Relaxed structures from a DFT study of NH3 adsorbed on Ir(111) precovered with 1.9 acac per nm²

They can include metastable forms and reference structures, such as a clean host or a free molecule. Learned potentials proposed many of the starting structures, and made any amorphous part.

A slab (C15H21Ir150O6), relaxed in rev-vdW-DF2 with the first 100 atoms held:
192
Lattice="13.643 0 0 -6.8215 11.8152 0 0 0 32.5" pbc="T T F"
Ir 1.364 0.788 6
Ir 4.093 0.788 6
Ir 6.821 0.788 6
Ir 9.55 0.788 6
Ir 12.279 0.788 6
Ir 0 3.151 6
Ir 2.729 3.151 6
Ir 5.457 3.151 6
Ir 8.186 3.151 6
Ir 10.914 3.151 6
Ir -1.364 5.514 6
Ir 1.364 5.514 6
Ir 4.093 5.514 6
Ir 6.822 5.514 6
Ir 9.55 5.514 6
Ir -2.729 7.877 6
Ir 0 7.877 6
Ir 2.729 7.877 6
Ir 5.457 7.877 6
Ir 8.186 7.877 6
Ir -4.093 10.24 6
Ir -1.364 10.24 6
Ir 1.364 10.24 6
Ir 4.093 10.24 6
Ir 6.822 10.24 6
Ir 0 0 8.228
Ir 2.729 0 8.228
Ir 5.457 0 8.228
Ir 8.186 0 8.228
Ir 10.914 0 8.228
Ir -1.364 2.363 8.228
Ir 1.364 2.363 8.228
Ir 4.093 2.363 8.228
Ir 6.822 2.363 8.228
Ir 9.55 2.363 8.228
Ir -2.729 4.726 8.228
Ir 0 4.726 8.228
Ir 2.729 4.726 8.228
Ir 5.457 4.726 8.228
Ir 8.186 4.726 8.228
Ir -4.093 7.089 8.228
Ir -1.364 7.089 8.228
Ir 1.364 7.089 8.228
Ir 4.093 7.089 8.228
Ir 6.821 7.089 8.228
Ir -5.457 9.452 8.228
Ir -2.729 9.452 8.228
Ir 0 9.452 8.228
Ir 2.729 9.452 8.228
Ir 5.457 9.452 8.228
Ir 0 1.575 10.456
Ir 2.729 1.575 10.456
Ir 5.457 1.575 10.456
Ir 8.186 1.575 10.456
Ir 10.914 1.575 10.456
Ir -1.364 3.938 10.456
Ir 1.364 3.938 10.456
Ir 4.093 3.938 10.456
Ir 6.822 3.938 10.456
Ir 9.55 3.938 10.456
Ir -2.729 6.301 10.456
Ir 0 6.301 10.456
Ir 2.729 6.301 10.456
Ir 5.457 6.301 10.456
Ir 8.186 6.301 10.456
Ir -4.093 8.665 10.456
Ir -1.364 8.665 10.456
Ir 1.364 8.665 10.456
Ir 4.093 8.665 10.456
Ir 6.821 8.665 10.456
Ir -5.457 11.027 10.456
Ir -2.729 11.027 10.456
Ir 0 11.027 10.456
Ir 2.729 11.027 10.456
Ir 5.457 11.027 10.456
Ir 1.364 0.788 12.684
Ir 4.093 0.788 12.684
Ir 6.821 0.788 12.684
Ir 9.55 0.788 12.684
Ir 12.279 0.788 12.684
Ir 0 3.151 12.684
Ir 2.729 3.151 12.684
Ir 5.457 3.151 12.684
Ir 8.186 3.151 12.684
Ir 10.914 3.151 12.684
Ir -1.364 5.514 12.684
Ir 1.364 5.514 12.684
Ir 4.093 5.514 12.684
Ir 6.822 5.514 12.684
Ir 9.55 5.514 12.684
Ir -2.729 7.877 12.684
Ir 0 7.877 12.684
Ir 2.729 7.877 12.684
Ir 5.457 7.877 12.684
Ir 8.186 7.877 12.684
Ir -4.093 10.24 12.684
Ir -1.364 10.24 12.684
Ir 1.364 10.24 12.684
Ir 4.093 10.24 12.684
Ir 6.822 10.24 12.684
Ir -1.362 2.361 14.891
Ir 1.372 2.364 14.894
Ir 4.103 2.357 14.901
Ir 6.82 2.357 14.903
Ir 9.539 2.356 14.896
Ir -2.73 4.726 14.893
Ir 0.01 4.729 14.887
Ir 2.739 4.738 14.893
Ir 5.473 4.733 14.941
Ir 8.174 4.726 14.938
Ir -1.361 7.092 14.882
Ir 1.377 7.103 14.913
Ir 4.092 7.1 14.909
Ir 6.811 7.082 14.95
Ir 9.533 7.086 14.914
Ir -2.738 9.445 14.891
Ir 2.729 9.448 14.921
Ir 5.46 9.441 14.935
Ir 8.176 9.438 14.906
Ir 0.009 9.46 14.947
Ir -6.805 11.799 14.93
Ir -4.109 11.802 14.903
Ir -1.358 11.814 14.902
Ir 1.352 11.812 14.916
Ir 4.099 11.81 14.881
Ir -2.726 11.031 17.039
Ir -0.006 1.601 17.079
Ir 2.72 1.593 17.07
Ir 5.432 1.562 17.15
Ir 10.928 1.581 17.078
Ir -1.347 3.943 17.08
Ir 1.362 3.937 17.079
Ir 4.067 3.904 17.053
Ir 6.85 3.94 17.11
Ir 9.612 3.936 17.057
Ir -2.695 6.302 17.073
Ir -0.003 6.281 17.072
Ir 5.441 6.275 17.108
Ir 8.23 6.296 17.125
Ir -1.391 8.639 17.062
Ir 1.334 8.637 17.128
Ir 0.012 11.023 17.132
Ir -5.443 11.067 17.142
Ir 2.762 11.078 17.067
Ir 5.449 11.055 17.077
Ir 8.2 1.588 17.187
Ir 2.743 6.281 17.185
Ir -4.076 8.691 17.177
Ir 4.074 8.711 17.161
Ir 6.822 8.664 17.154
O 7.275 3.557 19.044
C 7.45 2.193 19.125
O 4.923 6.138 19.061
C 3.633 6.633 19.127
C -4.782 9.274 19.128
O -4.958 10.638 19.076
C 6.023 1.565 19.193
O 8.044 6.302 19.2
C 3.759 8.19 19.203
C 7.435 8.614 19.196
O 1.447 8.804 19.22
O -0.269 11.046 19.232
C 5.997 0.229 19.773
H 5.378 2.257 19.759
C 7.525 7.281 19.799
H 4.656 8.439 19.789
C 2.581 8.835 19.772
H 6.795 9.282 19.795
H -2.821 9.379 20.009
H 9.366 2.351 20.1
H 2.857 4.868 20.087
C 2.857 5.956 20.245
C -3.788 8.901 20.218
H 8.589 0.755 20.296
C 8.407 1.838 20.253
H 1.815 6.303 20.283
H -3.626 7.815 20.267
H 4.221 0.111 20.913
H 3.39 10.369 20.996
C 5.308 0.004 21.082
C 2.676 9.533 21.094
H 7.978 2.176 21.216
H 3.346 6.167 21.216
C 7.101 7.052 21.216
H -4.157 9.263 21.197
H 6.002 7.116 21.256
H 1.697 9.919 21.401
H 7.408 6.053 21.548
H -1.31 10.813 21.468
H 5.599 0.772 21.815
H 7.508 7.831 21.877
H 3.08 8.854 21.862

A slab (C15H21Ir150O6), relaxed in rev-vdW-DF2 with the first 100 atoms held:
192
Lattice="13.643 0 0 -6.8215 11.8152 0 0 0 32.5" pbc="T T F"
Ir 1.364 0.788 6
Ir 4.093 0.788 6
Ir 6.821 0.788 6
Ir 9.55 0.788 6
Ir 12.279 0.788 6
Ir 0 3.151 6
Ir 2.729 3.151 6
Ir 5.457 3.151 6
Ir 8.186 3.151 6
Ir 10.914 3.151 6
Ir -1.364 5.514 6
Ir 1.364 5.514 6
Ir 4.093 5.514 6
Ir 6.822 5.514 6
Ir 9.55 5.514 6
Ir -2.729 7.877 6
Ir 0 7.877 6
Ir 2.729 7.877 6
Ir 5.457 7.877 6
Ir 8.186 7.877 6
Ir -4.093 10.24 6
Ir -1.364 10.24 6
Ir 1.364 10.24 6
Ir 4.093 10.24 6
Ir 6.822 10.24 6
Ir 0 0 8.228
Ir 2.729 0 8.228
Ir 5.457 0 8.228
Ir 8.186 0 8.228
Ir 10.914 0 8.228
Ir -1.364 2.363 8.228
Ir 1.364 2.363 8.228
Ir 4.093 2.363 8.228
Ir 6.822 2.363 8.228
Ir 9.55 2.363 8.228
Ir -2.729 4.726 8.228
Ir 0 4.726 8.228
Ir 2.729 4.726 8.228
Ir 5.457 4.726 8.228
Ir 8.186 4.726 8.228
Ir -4.093 7.089 8.228
Ir -1.364 7.089 8.228
Ir 1.364 7.089 8.228
Ir 4.093 7.089 8.228
Ir 6.821 7.089 8.228
Ir -5.457 9.452 8.228
Ir -2.729 9.452 8.228
Ir 0 9.452 8.228
Ir 2.729 9.452 8.228
Ir 5.457 9.452 8.228
Ir 0 1.575 10.456
Ir 2.729 1.575 10.456
Ir 5.457 1.575 10.456
Ir 8.186 1.575 10.456
Ir 10.914 1.575 10.456
Ir -1.364 3.938 10.456
Ir 1.364 3.938 10.456
Ir 4.093 3.938 10.456
Ir 6.822 3.938 10.456
Ir 9.55 3.938 10.456
Ir -2.729 6.301 10.456
Ir 0 6.301 10.456
Ir 2.729 6.301 10.456
Ir 5.457 6.301 10.456
Ir 8.186 6.301 10.456
Ir -4.093 8.665 10.456
Ir -1.364 8.665 10.456
Ir 1.364 8.665 10.456
Ir 4.093 8.665 10.456
Ir 6.821 8.665 10.456
Ir -5.457 11.027 10.456
Ir -2.729 11.027 10.456
Ir 0 11.027 10.456
Ir 2.729 11.027 10.456
Ir 5.457 11.027 10.456
Ir 1.364 0.788 12.684
Ir 4.093 0.788 12.684
Ir 6.821 0.788 12.684
Ir 9.55 0.788 12.684
Ir 12.279 0.788 12.684
Ir 0 3.151 12.684
Ir 2.729 3.151 12.684
Ir 5.457 3.151 12.684
Ir 8.186 3.151 12.684
Ir 10.914 3.151 12.684
Ir -1.364 5.514 12.684
Ir 1.364 5.514 12.684
Ir 4.093 5.514 12.684
Ir 6.822 5.514 12.684
Ir 9.55 5.514 12.684
Ir -2.729 7.877 12.684
Ir 0 7.877 12.684
Ir 2.729 7.877 12.684
Ir 5.457 7.877 12.684
Ir 8.186 7.877 12.684
Ir -4.093 10.24 12.684
Ir -1.364 10.24 12.684
Ir 1.364 10.24 12.684
Ir 4.093 10.24 12.684
Ir 6.822 10.24 12.684
Ir 10.911 -0.001 14.91
Ir 13.636 0.009 14.934
Ir -1.347 2.365 14.909
Ir 1.356 2.361 14.918
Ir 4.09 2.357 14.879
Ir 6.821 2.358 14.886
Ir 9.556 2.361 14.886
Ir -2.718 4.729 14.893
Ir 0.004 4.721 14.911
Ir 2.716 4.717 14.913
Ir 5.449 4.727 14.892
Ir 8.187 4.728 14.888
Ir -4.09 7.109 14.92
Ir -1.348 7.089 14.93
Ir 1.348 7.077 14.918
Ir 4.085 7.101 14.894
Ir 6.814 7.11 14.91
Ir 8.179 9.437 14.934
Ir -2.723 9.454 14.904
Ir 0 9.458 14.916
Ir 2.731 9.466 14.911
Ir 5.447 9.463 14.907
Ir -4.093 11.804 14.894
Ir -1.356 11.8 14.917
Ir 1.363 11.803 14.951
Ir -5.465 11.048 17.05
Ir -0.021 1.576 17.137
Ir 2.759 1.569 17.064
Ir 5.447 1.594 17.075
Ir 8.183 1.621 17.068
Ir 10.897 1.621 17.061
Ir 4.1 3.921 17.077
Ir 6.815 3.93 17.082
Ir 9.538 3.94 17.08
Ir -2.767 6.298 17.055
Ir -0.005 6.329 17.134
Ir 2.741 6.299 17.076
Ir 5.444 6.255 17.058
Ir 8.175 6.261 17.066
Ir 1.397 8.64 17.064
Ir 6.809 8.619 17.114
Ir -4.126 8.654 17.127
Ir -1.352 8.673 17.135
Ir 2.714 11.03 17.133
Ir 5.441 11.041 17.138
Ir -0.013 11.063 17.138
Ir 1.391 3.924 17.174
Ir -1.375 3.972 17.179
Ir 4.098 8.645 17.186
Ir -2.759 11.03 17.174
O -4.027 9.287 19.047
C -0.659 4.567 19.131
O -0.473 5.936 19.07
O 6.267 8.456 19.053
C 5.002 8.992 19.132
C -2.908 10.091 19.122
C 0.763 3.921 19.212
C -1.669 9.155 19.184
C 5.17 10.543 19.189
O 0.077 10.794 19.228
O 2.879 11.243 19.226
O 0.203 1.588 19.251
H -1.936 8.234 19.726
C -0.468 9.768 19.732
H 6.094 10.77 19.744
C 0.764 2.585 19.795
H 1.41 4.601 19.79
C 4.023 11.236 19.764
H -2.582 4.747 20.087
H 4.177 7.257 20.105
H -3.978 11.684 20.085
C -1.633 4.216 20.245
C -3.056 11.108 20.242
H 11.802 3.138 20.27
C 4.21 8.345 20.257
H 3.181 8.727 20.293
H -2.204 11.802 20.274
H 0.42 8.142 20.75
H 11.813 0.84 21.009
H 2.502 2.538 21.008
C 0.152 9.192 20.965
C 10.983 0.118 21.082
C 1.418 2.36 21.123
H -1.212 4.532 21.219
H 4.713 8.547 21.222
H -3.135 10.577 21.21
H 1.043 9.76 21.258
H 10.055 0.633 21.355
H 1.257 1.334 21.476
H -0.58 9.169 21.788
H 1.052 3.088 21.863
H 4.442 11.208 21.863

A slab (C15H21Ir150O6), relaxed in rev-vdW-DF2 with the first 100 atoms held:
192
Lattice="13.643 0 0 -6.8215 11.8152 0 0 0 32.5" pbc="T T F"
Ir 1.364 0.788 6
Ir 4.093 0.788 6
Ir 6.821 0.788 6
Ir 9.55 0.788 6
Ir 12.279 0.788 6
Ir 0 3.151 6
Ir 2.729 3.151 6
Ir 5.457 3.151 6
Ir 8.186 3.151 6
Ir 10.914 3.151 6
Ir -1.364 5.514 6
Ir 1.364 5.514 6
Ir 4.093 5.514 6
Ir 6.822 5.514 6
Ir 9.55 5.514 6
Ir -2.729 7.877 6
Ir 0 7.877 6
Ir 2.729 7.877 6
Ir 5.457 7.877 6
Ir 8.186 7.877 6
Ir -4.093 10.24 6
Ir -1.364 10.24 6
Ir 1.364 10.24 6
Ir 4.093 10.24 6
Ir 6.822 10.24 6
Ir 0 0 8.228
Ir 2.729 0 8.228
Ir 5.457 0 8.228
Ir 8.186 0 8.228
Ir 10.914 0 8.228
Ir -1.364 2.363 8.228
Ir 1.364 2.363 8.228
Ir 4.093 2.363 8.228
Ir 6.822 2.363 8.228
Ir 9.55 2.363 8.228
Ir -2.729 4.726 8.228
Ir 0 4.726 8.228
Ir 2.729 4.726 8.228
Ir 5.457 4.726 8.228
Ir 8.186 4.726 8.228
Ir -4.093 7.089 8.228
Ir -1.364 7.089 8.228
Ir 1.364 7.089 8.228
Ir 4.093 7.089 8.228
Ir 6.821 7.089 8.228
Ir -5.457 9.452 8.228
Ir -2.729 9.452 8.228
Ir 0 9.452 8.228
Ir 2.729 9.452 8.228
Ir 5.457 9.452 8.228
Ir 0 1.575 10.456
Ir 2.729 1.575 10.456
Ir 5.457 1.575 10.456
Ir 8.186 1.575 10.456
Ir 10.914 1.575 10.456
Ir -1.364 3.938 10.456
Ir 1.364 3.938 10.456
Ir 4.093 3.938 10.456
Ir 6.822 3.938 10.456
Ir 9.55 3.938 10.456
Ir -2.729 6.301 10.456
Ir 0 6.301 10.456
Ir 2.729 6.301 10.456
Ir 5.457 6.301 10.456
Ir 8.186 6.301 10.456
Ir -4.093 8.665 10.456
Ir -1.364 8.665 10.456
Ir 1.364 8.665 10.456
Ir 4.093 8.665 10.456
Ir 6.821 8.665 10.456
Ir -5.457 11.027 10.456
Ir -2.729 11.027 10.456
Ir 0 11.027 10.456
Ir 2.729 11.027 10.456
Ir 5.457 11.027 10.456
Ir 1.364 0.788 12.684
Ir 4.093 0.788 12.684
Ir 6.821 0.788 12.684
Ir 9.55 0.788 12.684
Ir 12.279 0.788 12.684
Ir 0 3.151 12.684
Ir 2.729 3.151 12.684
Ir 5.457 3.151 12.684
Ir 8.186 3.151 12.684
Ir 10.914 3.151 12.684
Ir -1.364 5.514 12.684
Ir 1.364 5.514 12.684
Ir 4.093 5.514 12.684
Ir 6.822 5.514 12.684
Ir 9.55 5.514 12.684
Ir -2.729 7.877 12.684
Ir 0 7.877 12.684
Ir 2.729 7.877 12.684
Ir 5.457 7.877 12.684
Ir 8.186 7.877 12.684
Ir -4.093 10.24 12.684
Ir -1.364 10.24 12.684
Ir 1.364 10.24 12.684
Ir 4.093 10.24 12.684
Ir 6.822 10.24 12.684
Ir 2.729 0.01 14.909
Ir 5.454 0.027 14.921
Ir 8.191 0.004 14.904
Ir 10.899 0.005 14.915
Ir 1.367 2.365 14.914
Ir 4.083 2.364 14.912
Ir 6.813 2.355 14.927
Ir 9.544 2.365 14.908
Ir 12.267 2.361 14.897
Ir 0.009 4.715 14.91
Ir 2.727 4.709 14.915
Ir 5.456 4.715 14.895
Ir 10.902 4.728 14.922
Ir -4.079 7.093 14.911
Ir -1.366 7.096 14.904
Ir 1.368 7.088 14.883
Ir 4.097 7.085 14.883
Ir 6.843 7.077 14.915
Ir -5.443 9.449 14.899
Ir -0.013 9.45 14.918
Ir -2.723 9.45 14.914
Ir 2.727 9.473 14.913
Ir 5.461 9.453 14.896
Ir -6.82 11.814 14.882
Ir 8.205 4.738 14.955
Ir -1.336 3.947 17.05
Ir -0.022 1.546 17.067
Ir 5.474 1.57 17.137
Ir 8.183 1.561 17.126
Ir 1.364 3.967 17.133
Ir 6.822 3.956 17.055
Ir 9.581 3.965 17.126
Ir -2.687 6.313 17.133
Ir 0.028 6.309 17.05
Ir 2.743 6.322 17.076
Ir 5.428 6.305 17.073
Ir 8.139 6.329 17.132
Ir 1.38 8.646 17.065
Ir 4.099 8.65 17.07
Ir -1.35 8.702 17.142
Ir 6.788 8.694 17.066
Ir -5.472 11.023 17.079
Ir -2.749 11.029 17.075
Ir -0.012 11.021 17.052
Ir 2.751 11.004 17.135
Ir 5.467 11.038 17.074
Ir 2.691 1.563 17.171
Ir 10.926 1.597 17.187
Ir 4.117 3.933 17.182
Ir -4.112 8.667 17.178
O 5.366 2.175 19.077
C 10.161 2.179 19.133
C 4.273 3.017 19.137
O 10.025 3.556 19.062
O 8.301 6.905 19.064
C -4.229 7.72 19.13
C 8.736 1.588 19.191
C 3.002 2.11 19.208
O 1.256 3.756 19.247
C -2.989 6.789 19.189
O -1.239 8.43 19.247
O 2.432 11.058 19.236
C 8.585 0.227 19.684
H 8.063 2.285 19.713
H -3.258 5.859 19.716
C -1.772 7.382 19.725
H 3.264 1.209 19.786
C 1.846 2.783 19.796
H 12.077 2.285 20.104
H 5.38 4.606 20.085
H -5.292 9.322 20.105
C 4.449 4.042 20.246
C -4.371 8.74 20.248
H 11.269 0.7 20.28
C 11.109 1.786 20.253
H 3.613 4.754 20.275
H -3.515 9.429 20.271
H 6.655 0.448 20.539
H -0.747 5.749 20.589
C 0.789 11.772 20.788
C -1.1 6.748 20.903
H 0.643 10.694 20.925
H 0.954 1.311 21.033
C 1.341 2.34 21.134
H 10.686 2.118 21.221
H 4.521 3.521 21.22
H -0.241 7.345 21.232
H -4.439 8.209 21.216
H 0.537 2.996 21.49
H 7.972 0.414 21.725
H -1.813 6.595 21.727
H 2.163 2.304 21.864

A slab (C15H21Ir150O6), relaxed in rev-vdW-DF2 with the first 100 atoms held:
192
Lattice="13.643 0 0 -6.8215 11.8152 0 0 0 32.5" pbc="T T F"
Ir 1.364 0.788 6
Ir 4.093 0.788 6
Ir 6.821 0.788 6
Ir 9.55 0.788 6
Ir 12.279 0.788 6
Ir 0 3.151 6
Ir 2.729 3.151 6
Ir 5.457 3.151 6
Ir 8.186 3.151 6
Ir 10.914 3.151 6
Ir -1.364 5.514 6
Ir 1.364 5.514 6
Ir 4.093 5.514 6
Ir 6.822 5.514 6
Ir 9.55 5.514 6
Ir -2.729 7.877 6
Ir 0 7.877 6
Ir 2.729 7.877 6
Ir 5.457 7.877 6
Ir 8.186 7.877 6
Ir -4.093 10.24 6
Ir -1.364 10.24 6
Ir 1.364 10.24 6
Ir 4.093 10.24 6
Ir 6.822 10.24 6
Ir 0 0 8.228
Ir 2.729 0 8.228
Ir 5.457 0 8.228
Ir 8.186 0 8.228
Ir 10.914 0 8.228
Ir -1.364 2.363 8.228
Ir 1.364 2.363 8.228
Ir 4.093 2.363 8.228
Ir 6.822 2.363 8.228
Ir 9.55 2.363 8.228
Ir -2.729 4.726 8.228
Ir 0 4.726 8.228
Ir 2.729 4.726 8.228
Ir 5.457 4.726 8.228
Ir 8.186 4.726 8.228
Ir -4.093 7.089 8.228
Ir -1.364 7.089 8.228
Ir 1.364 7.089 8.228
Ir 4.093 7.089 8.228
Ir 6.821 7.089 8.228
Ir -5.457 9.452 8.228
Ir -2.729 9.452 8.228
Ir 0 9.452 8.228
Ir 2.729 9.452 8.228
Ir 5.457 9.452 8.228
Ir 0 1.575 10.456
Ir 2.729 1.575 10.456
Ir 5.457 1.575 10.456
Ir 8.186 1.575 10.456
Ir 10.914 1.575 10.456
Ir -1.364 3.938 10.456
Ir 1.364 3.938 10.456
Ir 4.093 3.938 10.456
Ir 6.822 3.938 10.456
Ir 9.55 3.938 10.456
Ir -2.729 6.301 10.456
Ir 0 6.301 10.456
Ir 2.729 6.301 10.456
Ir 5.457 6.301 10.456
Ir 8.186 6.301 10.456
Ir -4.093 8.665 10.456
Ir -1.364 8.665 10.456
Ir 1.364 8.665 10.456
Ir 4.093 8.665 10.456
Ir 6.821 8.665 10.456
Ir -5.457 11.027 10.456
Ir -2.729 11.027 10.456
Ir 0 11.027 10.456
Ir 2.729 11.027 10.456
Ir 5.457 11.027 10.456
Ir 1.364 0.788 12.684
Ir 4.093 0.788 12.684
Ir 6.821 0.788 12.684
Ir 9.55 0.788 12.684
Ir 12.279 0.788 12.684
Ir 0 3.151 12.684
Ir 2.729 3.151 12.684
Ir 5.457 3.151 12.684
Ir 8.186 3.151 12.684
Ir 10.914 3.151 12.684
Ir -1.364 5.514 12.684
Ir 1.364 5.514 12.684
Ir 4.093 5.514 12.684
Ir 6.822 5.514 12.684
Ir 9.55 5.514 12.684
Ir -2.729 7.877 12.684
Ir 0 7.877 12.684
Ir 2.729 7.877 12.684
Ir 5.457 7.877 12.684
Ir 8.186 7.877 12.684
Ir -4.093 10.24 12.684
Ir -1.364 10.24 12.684
Ir 1.364 10.24 12.684
Ir 4.093 10.24 12.684
Ir 6.822 10.24 12.684
Ir 1.379 2.349 14.932
Ir 4.072 2.348 14.912
Ir -1.349 2.372 14.911
Ir 6.817 2.358 14.879
Ir 9.56 2.36 14.887
Ir -2.717 4.728 14.908
Ir -0.009 4.727 14.914
Ir 2.727 4.729 14.892
Ir 5.457 4.729 14.885
Ir 8.19 4.732 14.872
Ir -4.083 7.097 14.94
Ir -1.367 7.081 14.915
Ir 1.355 7.085 14.896
Ir 4.092 7.106 14.899
Ir 6.826 7.111 14.916
Ir -0.019 9.441 14.916
Ir 8.183 9.442 14.949
Ir 2.737 9.462 14.911
Ir 5.457 9.463 14.909
Ir -6.814 11.802 14.93
Ir -4.1 11.799 14.906
Ir -1.377 11.807 14.895
Ir 1.377 11.805 14.916
Ir 4.101 11.807 14.901
Ir -2.727 9.442 14.952
Ir 10.909 1.593 17.05
Ir 0.006 1.575 17.073
Ir 2.748 1.624 17.147
Ir 5.497 1.598 17.056
Ir 8.185 1.596 17.068
Ir -1.34 3.914 17.133
Ir 6.822 3.934 17.07
Ir 9.514 3.917 17.061
Ir 1.381 3.971 17.077
Ir 4.101 3.959 17.07
Ir -2.744 6.25 17.143
Ir 8.175 6.25 17.063
Ir 2.731 6.3 17.08
Ir 5.447 6.26 17.062
Ir -4.078 8.641 17.125
Ir 6.812 8.614 17.112
Ir -1.312 8.702 17.131
Ir 1.4 8.662 17.057
Ir 2.695 11.027 17.131
Ir -0.007 11.058 17.066
Ir 5.439 11.07 17.145
Ir 0.013 6.323 17.195
Ir 4.116 8.653 17.189
Ir -5.459 11.022 17.154
Ir -2.723 11.078 17.168
O 3.183 1.195 19.075
C -0.748 6.907 19.135
O -0.943 8.274 19.075
O 6.294 8.523 19.071
C 5.005 9.025 19.131
C -3.429 11.651 19.128
O -1.595 3.919 19.242
C -2.161 6.25 19.19
O -4.262 8.651 19.21
C 5.136 10.576 19.198
C -4.848 10.97 19.195
O 2.83 11.23 19.234
H -2.833 6.927 19.739
C -2.178 4.911 19.767
C -4.759 9.644 19.809
H 6.044 10.827 19.768
C 3.98 11.269 19.756
H -5.492 11.637 19.793
H 5.328 0.039 20.038
H 1.168 7.077 20.106
H 4.207 7.273 20.104
H -2.187 10.223 20.217
C -2.424 11.297 20.212
H 0.415 5.471 20.289
C 0.216 6.551 20.256
C 4.221 8.362 20.252
H 3.185 8.728 20.288
H 11.647 1.081 20.809
H 9.671 4.867 20.888
C 10.952 0.248 21.017
C 10.745 4.679 21.059
H -0.214 6.875 21.223
H 4.712 8.575 21.221
C -5.165 9.441 21.235
H -2.823 11.595 21.2
H 9.986 0.651 21.341
H 7.389 9.581 21.31
H 10.882 3.649 21.409
H 8.73 8.427 21.568
H -2.562 5.396 21.824
H 4.584 11.453 21.814
H -4.686 10.191 21.882
